Relaxed crystal structures

Mg6Sn2Si (Immm), relaxed in r2SCAN:
{"group": "Immm", "cell": {"a": 4.685, "b": 6.63, "c": 14.025}, "sites": [["Mg", "4g", 0, 0.2629, 0], ["Mg", "8l", 0, 0.243, 0.3399], ["Sn", "4i", 0, 0, 0.1662], ["Si", "2c", 0.5, 0.5, 0]]}

MgBeSi (Pnma), no spin, relaxed in r2SCAN:
{"group": "Pnma", "cell": {"a": 6.571, "b": 3.867, "c": 6.88}, "sites": [["Mg", "4c", 0.0101, 0.25, 0.6867], ["Be", "4c", 0.1434, 0.25, 0.0667], ["Si", "4c", 0.2774, 0.25, 0.3923]]}

Mg2Be3Si (P63/mmc), relaxed in r2SCAN:
{"group": "P6_3/mmc", "cell": {"a": 4.805, "c": 7.642}, "sites": [["Mg", "4f", "1/3", "2/3", 0.0661], ["Si", "2a", 0, 0, 0], ["Be", "6h", 0.825, 0.65, 0.25]]}

LaYMg4Si4 (P4/mmm), no spin, relaxed in r2SCAN:
{"group": "P4/mmm", "cell": {"a": 6.005, "c": 5.807}, "sites": [["La", "1a", 0, 0, 0], ["Y", "1c", 0.5, 0.5, 0], ["Mg", "4k", 0.2505, 0.2505, 0.5], ["Si", "4i", 0, 0.5, 0.1979]]}

LaMg4Si3 (P4/mmm), relaxed in r2SCAN:
{"group": "P4/mmm", "cell": {"a": 4.45, "c": 8.64}, "sites": [["La", "1a", 0, 0, 0], ["Mg", "4i", 0, 0.5, 0.3167], ["Si", "2h", 0.5, 0.5, 0.1359], ["Si", "1b", 0, 0, 0.5]]}
